Relaxed surfaces of TiS4Cs10Rb2Pb5Sn3 (P1)

Miller indices refer to the conventional cell with roughly a = 8.5 Å, b = 8.5 Å, c = 21.2 Å, alpha = 113.4°, beta = 113.3°, gamma = 52.4°. A slab's termination, or an adsorbate's site, needn't be the most stable one. Unless it was free, the lattice is the bulk crystal's, which may come from another functional.

A (001) slab (10 Cs, 5 Pb, 2 Rb, 4 S, 3 Sn and 1 Ti atoms), relaxed in r2SCAN+rVV10 with the first 15 atoms held:
25
Lattice="7.4887 0 0 -3.7311 7.6788 0 0 0 35.0676" pbc="T T F"
Sn 2.014 3.984 12.847
Cs 0.184 0.5 12.895
Cs -1.608 4.077 14.2
Rb 1.03 6.928 15.205
S -2.263 6.975 15.848
Cs 2.652 2.718 16.479
S 6.265 1.719 16.814
Ti -3.62 7.667 17.515
S 2.544 5.929 18.222
Cs -1.087 4.932 18.563
S 1.468 0.69 19.177
Rb 4.752 0.716 19.824
Cs 2.145 3.573 20.862
Cs 3.928 7.163 22.114
Sn -1.719 3.638 22.184
Cs 5.826 1.947 8.808
Sn 1.864 2.654 10.164
Cs 0.037 6.054 10.224
Pb 4.023 4.645 10.767
Pb 3.911 1.786 12.142
Pb 0.154 5.85 22.909
Pb 0.263 2.993 24.287
Cs 3.76 1.581 24.803
Pb -1.957 5.016 24.933
Cs 2.019 5.694 26.265

A (001) slab (20 Cs, 10 Pb, 4 Rb, 8 S, 6 Sn and 2 Ti atoms), relaxed in r2SCAN+rVV10 with the first 30 atoms held:
50
Lattice="8.5373 0 0 -1.9917 13.4713 0 0 0 35.351" pbc="T T F"
Sn 5.976 3.183 12.847
Sn 0.711 9.919 12.847
Cs 3.642 6.351 12.895
Cs -1.623 13.087 12.895
Cs -0.895 6.4 14.2
Cs 2.378 13.136 14.2
Rb 0.517 2.781 15.205
Rb 3.79 9.517 15.205
S 1.998 5.723 15.848
S 5.271 12.459 15.848
Cs 4.558 3.163 16.479
Cs -0.706 9.899 16.479
S 2.081 0.349 16.814
S 5.354 7.085 16.814
Ti 3.213 6.641 17.515
Ti 6.486 13.376 17.515
S 7.494 1.856 18.222
S 2.229 8.592 18.222
Cs -0.354 5.558 18.563
Cs 2.919 12.293 18.563
S 3.252 5.114 19.177
S 6.525 11.85 19.177
Rb 1.84 2.148 19.824
Rb 5.113 8.884 19.824
Cs 5.549 3.244 20.862
Cs 0.285 9.98 20.862
Cs 7.999 0.072 22.114
Cs 2.734 6.808 22.114
Sn 7.296 6.692 22.184
Sn 2.032 13.427 22.184
Cs 2.492 0.664 8.762
Cs 0.052 4.175 10.002
Cs 3.519 10.426 9.953
Sn 4.776 3.85 10.151
Sn -0.495 10.67 10.165
Pb 0.254 7.882 10.709
Pb 5.649 1.036 10.827
Pb 3.12 2.481 12.192
Pb 6.401 9.318 12.237
Pb -0.048 4.085 22.998
Pb 3.025 10.733 23.096
Pb 5.891 5.183 24.333
Pb 0.435 12.117 24.27
Cs 3.035 2.569 24.696
Cs 6.216 9.459 24.799
Pb 0.101 6.444 24.97
Pb 3.311 13.091 24.958
Cs 7.56 2.356 26.375
Cs 1.733 9.869 26.787
Cs 3.494 5.911 27.181

A (110) slab (20 Cs, 10 Pb, 4 Rb, 8 S, 6 Sn and 2 Ti atoms), relaxed in r2SCAN+rVV10 with the first 24 atoms held:
50
Lattice="7.4887 0 0 0.0631 21.2567 0 0 0 27.5972" pbc="T T F"
Pb 3.938 15.537 11.237
Pb 1.726 13.424 11.258
Pb 4.056 8.087 11.513
S 6.265 1.403 11.599
S 1.531 20.086 11.747
Sn 2.014 5.964 11.831
Cs 0.233 16.92 11.996
Rb 4.816 19.521 12.062
Cs 2.652 2.152 12.339
Cs 5.881 4.799 12.524
Cs 0.472 9.389 12.523
Cs 5.045 11.866 12.554
Cs 4.287 15.285 15.043
Cs 1.332 12.827 15.083
Cs 2.208 19.883 15.08
Cs 6.402 1.291 15.255
Rb 1.03 5.188 15.523
Cs 3.942 7.814 15.596
Sn 5.833 18.732 15.734
S 5.226 4.635 15.854
S 2.544 2.045 15.992
Pb 0.37 16.603 16.093
Pb 0.173 9.162 16.35
Sn 5.528 11.255 16.37
Cs 5.187 9.012 8.136
Cs 5.992 16.36 8.085
Cs 0.778 11.669 8.18
Cs 2.56 19.053 8.548
Rb 4.61 1.566 8.733
S 1.375 1.142 8.927
Cs 0.208 4.333 8.877
Sn 2.092 15.24 8.86
Pb 4.152 13.134 9.248
S 6.306 19.779 9.205
Pb 3.898 5.658 9.493
Sn 1.784 7.778 9.491
Ti 0.147 21.237 10.365
Ti 3.842 3.476 17.228
Pb 5.502 16.899 18.14
Pb 0.198 19.051 18.092
S 2.501 4.924 18.389
Pb 0.365 11.557 18.365
S 5.134 2.321 18.67
Sn 5.782 9.451 18.702
Cs 4.009 20.411 18.682
Rb 0.874 1.886 18.855
Cs 6.263 5.649 19.047
Cs 4.428 12.975 19.367
Cs 2.197 8.319 19.517
Cs 1.448 15.729 19.513

A (11-1) slab (20 Cs, 10 Pb, 4 Rb, 8 S, 6 Sn and 2 Ti atoms), relaxed in r2SCAN+rVV10 with the first 32 atoms held:
50
Lattice="7.4887 0 0 -3.6944 19.0669 0 0 0 34.8297" pbc="T T F"
Rb 1.03 2.994 12.649
S 5.226 2.359 12.759
Ti 3.869 0.769 13.615
Cs 0.233 15.21 13.574
Cs 3.942 5.418 13.661
S 1.531 18.253 14.48
Rb -2.673 17.612 14.571
Pb 0.173 6.405 14.85
Cs 1.332 10.28 14.984
S 2.534 1.641 15.267
Sn 5.528 8.351 15.62
Cs 4.287 12.588 15.83
Cs 6.409 2.073 16.227
Sn 5.771 5.814 17.123
Pb 0.37 13.44 17.284
Cs 2.15 4.478 17.351
Cs 2.208 16.866 17.517
Pb 0.324 7.91 17.589
Sn -1.656 15.557 17.714
Cs 2.671 0.222 18.639
Cs 4.229 8.762 19
Pb -2.005 12.981 19.27
S 6.302 0.661 19.597
Cs 1.314 11.061 19.919
Pb 0.206 14.961 20.01
Rb 4.788 3.763 20.289
S 1.494 3.128 20.399
Cs 3.991 15.979 21.214
Ti 0.138 1.539 21.255
Cs 0.211 6.187 21.301
S -2.2 19.022 22.12
Rb 1.084 18.382 22.211
Cs 0.388 12.15 8.236
Pb 4.19 12.772 9.538
Cs -1.439 16.263 9.708
Sn 2.153 14.842 10.15
Cs 2.645 18.518 11.16
Pb 1.976 12.191 11.651
S -1.162 18.951 11.982
Cs -1.786 10.484 12.168
Pb 4.133 14.244 12.32
Pb 4.108 7.113 22.537
Cs -1.771 10.838 22.706
S 6.28 2.418 22.884
Sn 2.02 9.124 23.244
Cs 2.617 2.851 23.708
Sn 2.117 6.53 24.702
Cs 6.016 5.092 25.162
Pb 4.17 8.584 25.323
Cs 0.371 9.246 26.586
